Relaxed crystal structures

AgInS2 (R-3m), relaxed in HSE06:
{"group": "R-3m", "cell": {"a": 3.782, "c": 19.439}, "sites": [["Ag", "3a", 0, 0, 0], ["In", "3b", 0, 0, 0.5], ["S", "6c", 0, 0, 0.2427]]}

CaCdS2 (R-3m), relaxed in HSE06:
{"group": "R-3m", "cell": {"a": 3.97, "c": 19.074}, "sites": [["Ca", "3a", 0, 0, 0], ["Cd", "3b", 0, 0, 0.5], ["S", "6c", 0, 0, 0.2464]]}

CaCdS2 (P4/mmm), relaxed in HSE06:
{"group": "P4/mmm", "cell": {"a": 3.943, "c": 5.587}, "sites": [["Cd", "1a", 0, 0, 0], ["Ca", "1d", 0.5, 0.5, 0.5], ["S", "1c", 0.5, 0.5, 0], ["S", "1b", 0, 0, 0.5]]}

MgCdS2 (P3m1), relaxed in HSE06:
{"group": "P3m1", "cell": {"a": 4.097, "c": 6.626}, "sites": [["Cd", "1b", "1/3", "2/3", 0], ["S", "1b", "1/3", "2/3", 0.3847], ["Mg", "1c", "2/3", "1/3", 0.4944], ["S", "1c", "2/3", "1/3", 0.8649]]}

MgCdS2 (R-3m), relaxed in HSE06:
{"group": "R-3m", "cell": {"a": 3.769, "c": 18.47}, "sites": [["Mg", "3a", 0, 0, 0], ["Cd", "3b", 0, 0, 0.5], ["S", "6c", 0, 0, 0.2541]]}

SrCaS2 (R-3m), relaxed in HSE06:
{"group": "R-3m", "cell": {"a": 4.149, "c": 20.336}, "sites": [["Sr", "3a", 0, 0, 0], ["Ca", "3b", 0, 0, 0.5], ["S", "6c", 0, 0, 0.2457]]}
